Relaxed structures from a DFT study of interstitial B at the coincidence interface of RuAl(110) with Ta-terminated WC-type TaN(0001)

They can include metastable forms and reference structures, such as a clean host or a free molecule. Learned potentials proposed many of the starting structures, and made any amorphous part.

A periodic cell (Al72BN60Ru72Ta80), relaxed in r2SCAN with the first 64 atoms held:
285
Lattice="5.9655 8.4365 0 -11.931 8.4365 0 0.6049 -0.4314 24.0188" pbc="T T T"
Ru -0.198 3.877 0.05
Ru 2.674 3.873 0.046
Ru -9.371 7.977 0.029
Ru 2.785 8.096 0.05
Ru 5.657 8.091 0.046
Ru -6.388 12.195 0.029
Ru -3.021 3.96 0.136
Ru -6.536 7.944 0.085
Ru -0.039 8.178 0.136
Ru -3.553 12.163 0.085
Al -7.869 5.762 0.229
Al -4.887 9.981 0.229
Al 1.196 1.733 0.281
Al -4.742 5.963 0.293
Al 4.179 5.951 0.281
Al -1.648 6.105 0.28
Al -1.759 10.181 0.293
Al 1.334 10.323 0.28
Al -1.744 1.773 0.514
Al 1.239 5.992 0.514
Al -7.832 10.123 0.498
Al -4.849 14.341 0.498
N -7.121 5.087 20.329
N -4.138 9.305 20.329
N 0.288 2.91 20.411
N 2.993 4.179 20.408
N -2.124 4.574 20.388
N 0.577 5.854 20.417
N -4.454 6.329 20.361
N -9.497 6.762 20.38
N 3.271 7.128 20.411
N -1.829 7.568 20.38
N -6.803 8.029 20.374
N 5.976 8.397 20.408
N 0.858 8.792 20.388
N -9.223 9.69 20.395
N 3.56 10.072 20.417
N -1.472 10.547 20.361
N -6.514 10.981 20.38
N 1.154 11.786 20.38
N -3.82 12.247 20.374
N -6.24 13.908 20.395
Ta -5.48 4.962 21.841
Ta -7.744 6.663 21.811
Ta -5.074 7.925 21.828
Ta -2.498 9.18 21.841
Ta -4.761 10.881 21.811
Ta -2.091 12.143 21.828
Ta -0.699 1.495 21.908
Ta 2.005 2.802 21.868
Ta -3.192 3.158 21.86
Ta -0.463 4.375 21.855
Ta 2.284 5.713 21.908
Ta -2.798 6.119 21.855
Ta 4.987 7.02 21.868
Ta -0.21 7.376 21.86
Ta -10.173 8.265 21.854
Ta 2.52 8.593 21.855
Ta -7.499 9.578 21.879
Ta 0.185 10.337 21.855
Ta -7.19 12.484 21.854
Ta -4.517 13.796 21.879
Ru -2.602 7.623 24.012
Ru 0.381 11.841 24.012
Al -4.726 3.883 2.282
Ru -6.271 5.935 2.277
Ru -3.23 5.974 2.313
Al -10.746 8.019 2.33
Al -4.763 8.025 2.263
Al -1.745 8.102 2.282
Ru -6.255 10.12 2.329
Ru -3.289 10.153 2.276
Ru -0.247 10.193 2.311
Al -7.763 12.237 2.33
Al -1.78 12.244 2.262
Ru -3.271 14.338 2.331
Ru -0.233 1.739 2.406
Al -1.703 3.863 2.382
Al 1.224 3.879 2.354
Ru -0.276 5.99 2.382
Ru 2.75 5.957 2.407
Al -7.806 8.032 2.357
Al 1.281 8.082 2.381
Al 4.206 8.098 2.353
Ru -9.299 10.164 2.389
Ru 2.708 10.209 2.38
Al -4.823 12.25 2.357
Ru -6.317 14.383 2.388
Ru -3.24 3.856 4.441
Al -7.728 5.935 4.436
Al -4.744 5.946 4.42
Ru -9.242 8.048 4.429
Ru -6.232 8.04 4.399
Ru -3.248 8.055 4.4
Ru -0.257 8.072 4.437
Al -4.75 10.153 4.43
Al -1.761 10.165 4.412
Ru -6.261 12.267 4.428
Ru -3.248 12.261 4.4
Ru -0.263 12.275 4.398
Al -1.751 1.746 4.505
Al 1.213 1.741 4.533
Ru 2.715 3.843 4.458
Ru -0.263 3.861 4.474
Al -1.755 5.965 4.492
Al 1.232 5.964 4.508
Al 4.196 5.959 4.535
Ru 2.72 8.077 4.473
Ru 5.696 8.063 4.457
Al -7.731 10.152 4.456
Al 1.235 10.183 4.48
Al -4.751 14.371 4.454
Al -4.728 3.833 6.528
Ru -6.233 5.935 6.534
Al -7.724 8.05 6.477
Al -4.736 8.041 6.509
Al -1.741 8.05 6.525
Ru -3.254 10.15 6.516
Ru -0.249 10.161 6.544
Al -4.742 12.267 6.47
Al -1.752 12.265 6.508
Ru -3.246 14.381 6.547
Ru -0.265 1.749 6.614
Al -1.751 3.85 6.593
Al 1.234 3.853 6.568
Ru -3.244 5.942 6.57
Ru -0.254 5.958 6.617
Ru 2.718 5.964 6.617
Al -10.691 8.075 6.55
Al 1.232 8.065 6.593
Al 4.213 8.07 6.565
Ru -9.186 10.181 6.576
Ru -6.226 10.156 6.551
Ru 2.73 10.176 6.613
Al -7.702 12.29 6.556
Ru -6.204 14.397 6.579
Al -1.764 10.156 8.533
Al -7.722 5.923 8.647
Al -4.782 5.904 8.61
Ru -3.216 8.009 8.639
Ru -9.145 8.065 8.627
Ru -6.275 8.05 8.602
Al -4.724 10.115 8.637
Ru -0.24 12.236 8.641
Ru -6.142 12.268 8.64
Ru -3.297 12.291 8.59
Al 1.308 1.752 8.66
Ru -3.256 3.812 8.718
Ru -0.222 3.861 8.721
Ru 2.743 3.873 8.671
Al -1.757 5.904 8.736
Al 4.29 5.964 8.661
Ru -0.277 8.035 8.721
Ru 2.754 8.08 8.723
Ru 5.715 8.097 8.665
Al 1.223 10.127 8.728
Al -7.682 10.202 8.678
Al -4.711 14.435 8.683
Al -1.724 1.764 8.755
Al 1.258 5.982 8.757
Al -4.804 7.842 10.452
Al -10.647 8.114 10.523
Al -7.649 12.32 10.53
Al -1.775 12.348 10.485
Al -1.726 3.823 10.732
Al -7.684 8.062 10.739
Al 1.235 8.057 10.735
Ru -3.144 10.266 10.721
Al -4.841 3.632 10.765
Al 1.378 3.991 10.764
Al -1.859 7.858 10.773
Al 4.356 8.209 10.764
Al -4.689 12.307 10.765
Ru 0.009 1.851 10.92
Ru -3.475 5.776 10.913
Ru 2.972 6.068 10.914
Ru -0.513 10.061 10.867
Ru -6.338 5.858 10.985
Ru -0.201 5.928 11.036
Ru 2.79 10.144 11.038
Ru -9.073 10.201 10.998
Ru -6.157 10.188 10.971
Ru -6.131 14.427 10.995
Ru -3.257 14.455 10.977
B -4.359 9.261 11.837
Ta -2.186 12.106 13.144
Ta -0.81 1.472 13.205
Ta 1.92 2.699 13.213
Ta -3.097 3.256 13.207
Ta -0.416 4.427 13.201
Ta -5.385 4.923 13.212
Ta 2.168 5.696 13.205
Ta -2.713 6.212 13.217
Ta -7.821 6.585 13.184
Ta 4.895 6.913 13.212
Ta -0.146 7.49 13.204
Ta -5.192 7.821 13.186
Ta -10.258 8.265 13.155
Ta 2.559 8.643 13.2
Ta -2.485 9.179 13.223
Ta -7.56 9.553 13.207
Ta 0.259 10.439 13.186
Ta -7.281 12.477 13.158
Ta -4.569 13.794 13.188
Ta -4.84 10.857 13.265
N -7.133 5.066 14.642
N -1.474 10.55 14.644
N -3.579 15.162 14.647
N 0.253 2.885 14.678
N -4.752 3.375 14.703
N 2.95 4.175 14.653
N -2.083 4.623 14.686
N 0.541 5.874 14.676
N -4.436 6.317 14.67
N 3.23 7.103 14.678
N -1.773 7.606 14.704
N -6.871 8.014 14.669
N 5.935 8.392 14.652
N 0.894 8.845 14.68
N -4.166 9.288 14.703
N -9.264 9.672 14.655
N 3.527 10.085 14.679
N -6.567 10.946 14.669
N -3.862 12.248 14.672
N -6.285 13.893 14.653
Ta -0.717 1.503 16.097
Ta 1.969 2.779 16.09
Ta -3.084 3.211 16.098
Ta -0.412 4.461 16.098
Ta -5.458 4.917 16.084
Ta 2.264 5.723 16.097
Ta -2.776 6.177 16.095
Ta -7.85 6.606 16.071
Ta 4.951 6.997 16.09
Ta -0.102 7.434 16.097
Ta -5.161 7.875 16.08
Ta -10.255 8.269 16.068
Ta 2.569 8.679 16.097
Ta -2.478 9.14 16.091
Ta -7.561 9.549 16.085
Ta 0.204 10.394 16.085
Ta -4.868 10.828 16.096
Ta -2.173 12.095 16.059
Ta -7.274 12.489 16.072
Ta -4.577 13.769 16.08
N 0.285 2.912 17.541
N 2.975 4.189 17.535
N -2.092 4.61 17.536
N -7.15 5.058 17.506
N 0.588 5.868 17.541
N -4.466 6.321 17.521
N 3.267 7.13 17.541
N -1.789 7.576 17.532
N -6.85 8.016 17.517
N 5.96 8.406 17.534
N 0.889 8.83 17.534
N -4.166 9.277 17.518
N -9.248 9.679 17.527
N 3.571 10.084 17.541
N -1.483 10.544 17.515
N -6.565 10.959 17.525
N 1.194 11.792 17.528
N -3.864 12.239 17.516
N -6.264 13.898 17.526
N -3.578 15.176 17.517
Ta -7.836 6.615 18.943
Ta -5.149 7.879 18.949
Ta -4.853 10.835 18.949
Ta -2.166 12.098 18.944
Ta -0.706 1.506 18.996
Ta 1.986 2.783 18.977
Ta -3.093 3.193 18.976
Ta -0.41 4.46 18.982
Ta -5.455 4.916 18.953
Ta 2.276 5.725 18.996
Ta -2.784 6.16 18.967
Ta 4.969 7.001 18.977
Ta -0.11 7.412 18.976
Ta -10.234 8.284 18.967
Ta 2.572 8.678 18.981
Ta -2.472 9.136 18.956
Ta -7.54 9.562 18.974
Ta 0.199 10.379 18.964
Ta -7.252 12.503 18.968
Ta -4.556 13.781 18.972

A slab (Al72BN60Ru72Ta80), relaxed in r2SCAN with the first 64 atoms held:
285
Lattice="5.9655 8.4365 0 -11.931 8.4365 0 0 0 34.61" pbc="T T F"
N -7.121 5.087 13.635
N -4.138 9.305 13.635
N 0.288 2.91 13.717
N -2.124 4.574 13.695
N 0.577 5.854 13.723
N -4.454 6.329 13.667
N -9.497 6.762 13.686
N 3.271 7.128 13.717
N -1.829 7.568 13.686
N -6.803 8.029 13.68
N 0.858 8.792 13.695
N -9.223 9.69 13.701
N 3.56 10.072 13.723
N -1.472 10.547 13.667
N -6.514 10.981 13.686
N 1.154 11.786 13.686
N -3.82 12.247 13.68
N -8.938 12.615 13.714
N -6.24 13.908 13.701
N -5.955 16.833 13.714
Ta -5.48 4.962 15.148
Ta -7.744 6.663 15.117
Ta -5.074 7.925 15.134
Ta -2.498 9.18 15.148
Ta -4.761 10.881 15.117
Ta -2.091 12.143 15.134
Ta -0.699 1.495 15.214
Ta -3.192 3.158 15.166
Ta -0.463 4.375 15.161
Ta 2.284 5.713 15.214
Ta -2.798 6.119 15.161
Ta -0.21 7.376 15.166
Ta -10.173 8.265 15.16
Ta 2.52 8.593 15.161
Ta -7.499 9.578 15.185
Ta 0.185 10.337 15.161
Ta -9.926 11.238 15.174
Ta -7.19 12.484 15.16
Ta -4.517 13.796 15.185
Ta -6.944 15.456 15.174
Ru -2.602 7.623 17.318
Ru 0.381 11.841 17.318
Ru 0.407 3.446 17.375
Ru -8.766 7.546 17.354
Ru -5.931 7.513 17.41
Ru 3.39 7.664 17.375
Ru -2.948 11.731 17.41
Ru -5.783 11.764 17.354
Ru -8.652 11.877 17.371
Ru -5.669 16.095 17.371
Ru -2.416 3.528 17.461
Ru 0.566 7.746 17.461
Al -7.264 5.331 17.554
Al -4.137 5.532 17.618
Al -1.043 5.674 17.604
Al -4.282 9.549 17.554
Al -10.13 9.738 17.606
Al -1.155 9.75 17.618
Al 1.939 9.892 17.604
Al -7.148 13.956 17.606
Al -1.139 1.342 17.839
Al 1.844 5.56 17.839
Al -7.227 9.692 17.823
Al -4.244 13.91 17.823
B -3.46 7.719 5.192
Ta -0.686 1.522 6.525
Ta -3.062 3.197 6.513
Ta -0.378 4.463 6.524
Ta -5.493 4.852 6.498
Ta 2.305 5.747 6.528
Ta -2.753 6.112 6.491
Ta -7.862 6.599 6.501
Ta -0.04 7.416 6.511
Ta -5.216 7.859 6.482
Ta -10.239 8.284 6.518
Ta 2.599 8.684 6.523
Ta -2.451 9.155 6.487
Ta -7.565 9.554 6.513
Ta 0.209 10.378 6.512
Ta -4.893 10.857 6.499
Ta -9.933 11.236 6.514
Ta -2.182 12.074 6.505
Ta -7.252 12.512 6.521
Ta -4.579 13.769 6.512
Ta -6.953 15.451 6.524
N -4.469 6.302 7.943
N -4.172 9.27 7.943
N 0.307 2.928 7.993
N -2.069 4.584 7.982
N 0.613 5.879 7.988
N 3.292 7.147 7.997
N -1.774 7.566 7.951
N -6.884 8.004 7.97
N 0.911 8.827 7.98
N -9.242 9.688 7.986
N 3.588 10.096 7.989
N -1.467 10.547 7.971
N -6.558 10.963 7.976
N 1.197 11.779 7.971
N -3.877 12.227 7.969
N -8.942 12.636 7.992
N -1.19 13.475 7.964
N -6.259 13.909 7.99
N -3.574 15.174 7.977
N -5.959 16.855 7.994
Ta -0.688 1.524 9.403
Ta -3.075 3.208 9.392
Ta -0.39 4.474 9.4
Ta -5.455 4.907 9.371
Ta 2.295 5.743 9.406
Ta -2.775 6.166 9.372
Ta -7.843 6.599 9.376
Ta -0.094 7.427 9.388
Ta -5.157 7.862 9.363
Ta -10.233 8.284 9.394
Ta 2.594 8.692 9.401
Ta -2.475 9.121 9.366
Ta -7.546 9.553 9.387
Ta 0.21 10.381 9.386
Ta -4.859 10.816 9.372
Ta -9.935 11.231 9.398
Ta -2.177 12.081 9.376
Ta -7.25 12.503 9.396
Ta -4.563 13.772 9.388
Ta -6.952 15.45 9.402
N 0.3 2.923 10.847
N -2.087 4.61 10.832
N -7.143 5.054 10.809
N 0.6 5.874 10.844
N -4.461 6.314 10.809
N -1.787 7.569 10.818
N -6.843 8.013 10.816
N 0.896 8.826 10.835
N -4.16 9.27 10.804
N -9.231 9.689 10.838
N 3.583 10.092 10.844
N -1.481 10.53 10.815
N -6.55 10.957 10.828
N 1.198 11.788 10.823
N -3.863 12.231 10.82
N -8.943 12.636 10.848
N -6.249 13.907 10.841
N -3.568 15.175 10.828
N -5.96 16.854 10.848
N 3.283 7.141 10.85
Ta -7.83 6.614 12.25
Ta -5.145 7.876 12.247
Ta -4.848 10.831 12.249
Ta -0.7 1.512 12.305
Ta -3.09 3.195 12.278
Ta -0.406 4.463 12.287
Ta -5.453 4.913 12.255
Ta 2.282 5.73 12.305
Ta -2.782 6.159 12.264
Ta -0.108 7.413 12.277
Ta -10.226 8.288 12.279
Ta 2.577 8.681 12.288
Ta -2.471 9.13 12.252
Ta -7.532 9.563 12.281
Ta 0.2 10.376 12.268
Ta -9.937 11.225 12.287
Ta -2.163 12.094 12.251
Ta -7.244 12.506 12.279
Ta -4.55 13.781 12.282
Ta -6.955 15.443 12.288
Al -4.137 3.45 19.609
Ru -5.681 5.505 19.606
Ru -2.642 5.544 19.636
Al -4.176 7.594 19.6
Al -1.155 7.668 19.609
Ru -2.698 9.723 19.606
Ru 0.341 9.762 19.636
Al -1.193 11.812 19.6
Ru 0.361 1.299 19.729
Al -1.114 3.43 19.715
Al 1.817 3.439 19.68
Ru 3.344 5.517 19.729
Ru 0.318 5.555 19.703
Al -10.144 7.584 19.671
Al -7.214 7.596 19.697
Al 1.869 7.648 19.715
Al 4.8 7.658 19.679
Ru -8.698 9.726 19.715
Ru -5.662 9.683 19.665
Ru 3.301 9.773 19.703
Al -7.162 11.803 19.671
Al -4.231 11.814 19.697
Ru -5.715 13.944 19.715
Ru -2.679 13.901 19.665
Al -4.165 5.518 21.743
Ru -2.668 7.628 21.739
Al -1.182 9.737 21.742
Ru 0.315 11.846 21.739
Al -1.165 1.31 21.815
Ru -2.673 3.417 21.771
Ru 0.326 3.421 21.802
Al -7.143 5.5 21.776
Al -1.186 5.525 21.799
Al 1.817 5.528 21.815
Ru -8.651 7.605 21.789
Ru -5.655 7.61 21.761
Ru 0.31 7.635 21.771
Ru 3.309 7.639 21.802
Al -7.153 9.715 21.794
Al -4.16 9.719 21.776
Al 1.797 9.744 21.799
Ru -8.636 11.836 21.795
Ru -5.668 11.824 21.789
Ru -2.673 11.829 21.761
Al -4.17 13.933 21.794
Ru -5.653 16.054 21.795
Al -10.131 9.73 21.853
Al -7.149 13.948 21.853
Ru 0.308 1.299 23.932
Al -4.169 3.404 23.871
Al -1.181 3.413 23.89
Al 1.809 3.405 23.908
Ru -5.649 5.513 23.886
Ru -2.681 5.515 23.892
Ru 0.313 5.521 23.91
Ru 3.29 5.517 23.932
Al -10.131 7.619 23.904
Al -7.145 7.613 23.883
Al -4.157 7.624 23.864
Al -1.186 7.622 23.87
Al 1.801 7.631 23.89
Al 4.792 7.623 23.908
Ru -8.63 9.725 23.923
Ru -5.656 9.723 23.899
Ru -2.666 9.732 23.886
Ru 0.302 9.733 23.892
Ru 3.296 9.739 23.909
Al -7.148 11.838 23.904
Al -4.162 11.831 23.883
Al -1.175 11.842 23.864
Ru -5.647 13.943 23.923
Ru -2.673 13.941 23.899
Al -1.187 1.296 26.023
Ru -2.676 3.408 25.984
Ru 0.308 3.406 25.997
Al -7.143 5.511 25.995
Al -4.165 5.512 25.998
Al -1.182 5.514 26.002
Al 1.796 5.514 26.023
Ru -8.633 7.617 25.993
Ru -5.651 7.618 25.978
Ru -2.673 7.621 25.975
Ru 0.307 7.627 25.984
Ru 3.291 7.624 25.997
Al -10.124 9.731 26.025
Al -7.141 9.729 26.015
Al -4.16 9.729 25.995
Al -1.183 9.731 25.998
Al 1.8 9.733 26.002
Ru -8.635 11.84 26.005
Ru -5.65 11.835 25.993
Ru -2.668 11.836 25.978
Ru 0.31 11.839 25.975
Al -7.142 13.949 26.026
Al -4.158 13.947 26.015
Ru -5.652 16.059 26.005
Ru 0.308 1.292 28.112
Al -4.168 3.403 28.069
Al -1.188 3.4 28.077
Al 1.799 3.401 28.087
Ru -5.655 5.511 28.09
Ru -2.675 5.512 28.092
Ru 0.302 5.512 28.105
Ru 3.291 5.511 28.112
Al -10.122 7.623 28.087
Al -7.137 7.623 28.073
Al -4.161 7.619 28.066
Al -1.185 7.621 28.069
Al 1.795 7.618 28.077
Al 4.782 7.619 28.087
Ru -8.629 9.73 28.111
Ru -5.644 9.729 28.098
Ru -2.672 9.729 28.09
Ru 0.308 9.731 28.092
Ru 3.285 9.73 28.105
Al -7.139 11.842 28.087
Al -4.155 11.842 28.073
Al -1.179 11.837 28.066
Ru -5.647 13.948 28.111
Ru -2.662 13.948 28.098

A slab (Al72BN60Ru72Ta80), relaxed in r2SCAN with the first 64 atoms held:
285
Lattice="5.9655 8.4365 0 -11.931 8.4365 0 0 0 34.61" pbc="T T F"
N -7.121 5.087 13.635
N -4.138 9.305 13.635
N 0.288 2.91 13.717
N -2.124 4.574 13.695
N 0.577 5.854 13.723
N -4.454 6.329 13.667
N -9.497 6.762 13.686
N 3.271 7.128 13.717
N -1.829 7.568 13.686
N -6.803 8.029 13.68
N 0.858 8.792 13.695
N -9.223 9.69 13.701
N 3.56 10.072 13.723
N -1.472 10.547 13.667
N -6.514 10.981 13.686
N 1.154 11.786 13.686
N -3.82 12.247 13.68
N -8.938 12.615 13.714
N -6.24 13.908 13.701
N -5.955 16.833 13.714
Ta -5.48 4.962 15.148
Ta -7.744 6.663 15.117
Ta -5.074 7.925 15.134
Ta -2.498 9.18 15.148
Ta -4.761 10.881 15.117
Ta -2.091 12.143 15.134
Ta -0.699 1.495 15.214
Ta -3.192 3.158 15.166
Ta -0.463 4.375 15.161
Ta 2.284 5.713 15.214
Ta -2.798 6.119 15.161
Ta -0.21 7.376 15.166
Ta -10.173 8.265 15.16
Ta 2.52 8.593 15.161
Ta -7.499 9.578 15.185
Ta 0.185 10.337 15.161
Ta -9.926 11.238 15.174
Ta -7.19 12.484 15.16
Ta -4.517 13.796 15.185
Ta -6.944 15.456 15.174
Ru -2.602 7.623 17.318
Ru 0.381 11.841 17.318
Ru 0.407 3.446 17.375
Ru -8.766 7.546 17.354
Ru -5.931 7.513 17.41
Ru 3.39 7.664 17.375
Ru -2.948 11.731 17.41
Ru -5.783 11.764 17.354
Ru -8.652 11.877 17.371
Ru -5.669 16.095 17.371
Ru -2.416 3.528 17.461
Ru 0.566 7.746 17.461
Al -7.264 5.331 17.554
Al -4.137 5.532 17.618
Al -1.043 5.674 17.604
Al -4.282 9.549 17.554
Al -10.13 9.738 17.606
Al -1.155 9.75 17.618
Al 1.939 9.892 17.604
Al -7.148 13.956 17.606
Al -1.139 1.342 17.839
Al 1.844 5.56 17.839
Al -7.227 9.692 17.823
Al -4.244 13.91 17.823
B 0.283 2.898 5.133
Ta -0.718 1.484 6.482
Ta -3.046 3.206 6.517
Ta -0.407 4.494 6.474
Ta -5.445 4.897 6.501
Ta 2.267 5.707 6.528
Ta -2.791 6.18 6.514
Ta -7.855 6.605 6.502
Ta -0.1 7.444 6.519
Ta -5.158 7.86 6.498
Ta -10.248 8.305 6.518
Ta 2.568 8.663 6.524
Ta -2.476 9.129 6.502
Ta -7.529 9.536 6.515
Ta 0.219 10.393 6.509
Ta -4.854 10.815 6.503
Ta -9.914 11.22 6.476
Ta -2.172 12.084 6.5
Ta -7.234 12.495 6.52
Ta -4.561 13.779 6.51
Ta -6.975 15.414 6.524
N 0.303 2.928 7.988
N -2.103 4.614 7.988
N 0.61 5.895 7.995
N -4.465 6.311 7.973
N 3.277 7.134 7.988
N -1.784 7.579 7.979
N -6.848 8.002 7.974
N 0.898 8.833 7.986
N -4.163 9.269 7.969
N -9.232 9.664 7.99
N 3.562 10.093 7.994
N -1.478 10.533 7.969
N -6.545 10.953 7.981
N 1.206 11.789 7.969
N -3.863 12.225 7.969
N -8.931 12.646 7.995
N -1.181 13.486 7.964
N -6.256 13.9 7.987
N -3.573 15.176 7.97
N -5.957 16.83 7.995
Ta -0.692 1.522 9.389
Ta -3.077 3.208 9.39
Ta -0.394 4.472 9.384
Ta -5.456 4.907 9.374
Ta 2.291 5.74 9.403
Ta -2.775 6.167 9.385
Ta -7.84 6.6 9.374
Ta -0.094 7.429 9.394
Ta -5.156 7.864 9.374
Ta -10.233 8.28 9.391
Ta 2.589 8.69 9.399
Ta -2.472 9.127 9.376
Ta -7.544 9.55 9.387
Ta 0.209 10.386 9.383
Ta -4.856 10.82 9.377
Ta -9.937 11.228 9.385
Ta -2.172 12.084 9.372
Ta -7.248 12.499 9.395
Ta -4.561 13.77 9.385
Ta -6.954 15.446 9.4
N 0.299 2.921 10.838
N -2.085 4.609 10.834
N -7.142 5.056 10.812
N 0.597 5.871 10.844
N -4.463 6.314 10.818
N 3.28 7.138 10.85
N -1.785 7.571 10.829
N -6.843 8.013 10.821
N 0.895 8.828 10.836
N -4.159 9.274 10.813
N -9.233 9.689 10.837
N 3.583 10.09 10.842
N -1.479 10.533 10.818
N -6.549 10.956 10.831
N 1.199 11.788 10.826
N -3.86 12.233 10.82
N -8.944 12.632 10.845
N -6.248 13.905 10.84
N -3.568 15.176 10.828
N -5.962 16.854 10.844
Ta -7.831 6.614 12.25
Ta -0.701 1.511 12.299
Ta -3.089 3.194 12.277
Ta -0.406 4.462 12.282
Ta -5.452 4.913 12.256
Ta 2.281 5.728 12.303
Ta -2.781 6.158 12.268
Ta -0.107 7.412 12.278
Ta -5.145 7.876 12.251
Ta -10.228 8.288 12.277
Ta 2.577 8.68 12.286
Ta -2.47 9.132 12.257
Ta -7.534 9.563 12.28
Ta 0.202 10.377 12.268
Ta -4.848 10.833 12.251
Ta -9.939 11.224 12.282
Ta -2.162 12.095 12.251
Ta -7.245 12.505 12.278
Ta -4.55 13.782 12.281
Ta -6.956 15.442 12.286
Al -4.138 3.45 19.609
Ru -5.681 5.505 19.606
Ru -2.642 5.544 19.636
Al -4.176 7.594 19.6
Al -1.155 7.668 19.609
Ru -2.698 9.724 19.606
Ru 0.341 9.763 19.636
Al -1.193 11.812 19.599
Ru 0.361 1.299 19.729
Al -1.113 3.43 19.714
Al 1.817 3.44 19.679
Ru 3.344 5.517 19.73
Ru 0.318 5.556 19.703
Al -10.144 7.585 19.671
Al -7.214 7.596 19.697
Al 1.87 7.649 19.714
Al 4.8 7.658 19.679
Ru -8.698 9.726 19.715
Ru -5.662 9.683 19.665
Ru 3.301 9.774 19.703
Al -7.161 11.803 19.671
Al -4.231 11.815 19.697
Ru -5.715 13.944 19.715
Ru -2.679 13.902 19.665
Al -4.165 5.519 21.743
Ru -2.668 7.629 21.739
Al -1.182 9.737 21.743
Ru 0.314 11.847 21.739
Al -1.165 1.31 21.815
Ru -2.673 3.418 21.77
Ru 0.326 3.422 21.802
Al -7.143 5.502 21.776
Al -1.186 5.526 21.799
Al 1.817 5.529 21.815
Ru -8.651 7.607 21.789
Ru -5.655 7.611 21.761
Ru 0.31 7.636 21.77
Ru 3.309 7.64 21.802
Al -7.153 9.716 21.794
Al -4.161 9.72 21.776
Al 1.797 9.745 21.799
Ru -8.636 11.837 21.795
Ru -5.668 11.825 21.789
Ru -2.673 11.829 21.761
Al -4.17 13.934 21.794
Ru -5.653 16.055 21.795
Al -10.131 9.731 21.854
Al -7.149 13.949 21.854
Ru 0.308 1.3 23.932
Al -4.169 3.405 23.87
Al -1.182 3.413 23.89
Al 1.809 3.405 23.908
Ru -5.649 5.514 23.886
Ru -2.681 5.516 23.892
Ru 0.313 5.522 23.91
Ru 3.29 5.518 23.932
Al -10.131 7.62 23.904
Al -7.145 7.614 23.882
Al -4.158 7.625 23.864
Al -1.186 7.623 23.87
Al 1.801 7.632 23.89
Al 4.792 7.624 23.907
Ru -8.63 9.726 23.923
Ru -5.656 9.724 23.899
Ru -2.666 9.732 23.886
Ru 0.302 9.734 23.892
Ru 3.296 9.74 23.91
Al -7.148 11.838 23.904
Al -4.162 11.832 23.882
Al -1.175 11.843 23.864
Ru -5.647 13.944 23.923
Ru -2.673 13.942 23.899
Al -1.187 1.296 26.023
Ru -2.676 3.409 25.984
Ru 0.308 3.407 25.997
Al -7.143 5.511 25.995
Al -4.166 5.513 25.998
Al -1.182 5.515 26.002
Al 1.796 5.515 26.023
Ru -8.633 7.618 25.993
Ru -5.651 7.619 25.978
Ru -2.673 7.622 25.975
Ru 0.307 7.627 25.983
Ru 3.291 7.625 25.997
Al -10.125 9.731 26.025
Al -7.141 9.729 26.015
Al -4.161 9.729 25.995
Al -1.183 9.731 25.998
Al 1.8 9.733 26.002
Ru -8.635 11.841 26.004
Ru -5.65 11.836 25.993
Ru -2.668 11.837 25.978
Ru 0.31 11.84 25.975
Al -7.142 13.949 26.025
Al -4.158 13.948 26.015
Ru -5.653 16.059 26.004
Ru 0.308 1.292 28.111
Al -4.168 3.403 28.068
Al -1.188 3.4 28.077
Al 1.799 3.401 28.087
Ru -5.655 5.51 28.089
Ru -2.675 5.512 28.091
Ru 0.302 5.512 28.104
Ru 3.291 5.51 28.111
Al -10.122 7.623 28.086
Al -7.138 7.623 28.073
Al -4.161 7.619 28.066
Al -1.185 7.621 28.068
Al 1.795 7.618 28.077
Al 4.782 7.619 28.087
Ru -8.63 9.729 28.11
Ru -5.644 9.729 28.097
Ru -2.672 9.729 28.089
Ru 0.308 9.73 28.091
Ru 3.285 9.73 28.104
Al -7.139 11.841 28.086
Al -4.155 11.842 28.073
Al -1.179 11.837 28.066
Ru -5.647 13.948 28.11
Ru -2.662 13.947 28.097
